Relaxed structures: CH on PtO2

In the stack, the two sheets are strained by up to about 3% to share a cell.

The stack (C26H26O18Pt9), relaxed in r2SCAN+rVV10:
79
Lattice="9.2297 0 0 -4.6148 7.9931 0 0 0 20.9173" pbc="T T F"
O 0 1.776 6.973
O 3.076 1.776 6.973
O 6.153 1.776 6.973
O -1.538 4.44 6.973
O 1.538 4.441 6.973
O 4.615 4.441 6.972
O -3.076 7.105 6.973
O 0 7.105 6.973
O 3.077 7.105 6.973
Pt 0 0 7.949
Pt 3.076 0 7.948
Pt 6.153 0 7.948
Pt -1.539 2.664 7.949
Pt 1.538 2.664 7.949
Pt 4.615 2.665 7.948
Pt -3.077 5.329 7.948
Pt 0 5.328 7.948
Pt 3.077 5.328 7.948
O 1.538 0.889 8.926
O 4.616 0.889 8.924
O 7.692 0.888 8.925
O -0.001 3.552 8.925
O 3.077 3.552 8.925
O 6.153 3.553 8.926
O -1.539 6.218 8.924
O 1.539 6.216 8.923
O 4.615 6.216 8.926
H 4.215 0.375 11.248
H 6.7 0.99 11.246
H -0.045 1.605 11.245
H 2.44 2.22 11.245
H 4.925 2.834 11.245
H -1.82 3.449 11.245
H 0.665 4.064 11.247
H 3.15 4.679 11.246
H 5.635 5.294 11.245
H -1.11 5.909 11.249
H 1.375 6.524 11.249
H 3.86 7.138 11.246
H -2.885 7.753 11.246
C 4.214 0.374 12.353
C 6.699 0.99 12.352
C -0.045 1.605 12.351
C 2.44 2.219 12.351
C 4.924 2.834 12.351
C -1.819 3.449 12.352
C 0.666 4.065 12.353
C 3.15 4.68 12.352
C 5.635 5.294 12.352
C -1.109 5.908 12.354
C 1.374 6.524 12.354
C 3.859 7.139 12.352
C -2.885 7.752 12.352
C 0.31 0.17 12.81
C 2.795 0.784 12.81
C 5.279 1.399 12.81
C 7.765 2.015 12.809
C 1.021 2.63 12.81
C 3.505 3.245 12.809
C 5.99 3.859 12.809
C -0.754 4.474 12.811
C 1.73 5.09 12.811
C 4.215 5.704 12.81
C -2.529 6.318 12.81
C -0.045 6.933 12.812
C 2.439 7.549 12.811
H 0.31 0.17 13.916
H 2.795 0.785 13.917
H 5.28 1.4 13.916
H 7.765 2.015 13.916
H 1.02 2.629 13.916
H 3.505 3.244 13.916
H 5.99 3.859 13.916
H -0.755 4.474 13.917
H 1.73 5.089 13.917
H 4.215 5.704 13.916
H -2.53 6.318 13.917
H -0.045 6.933 13.918
H 2.44 7.549 13.917
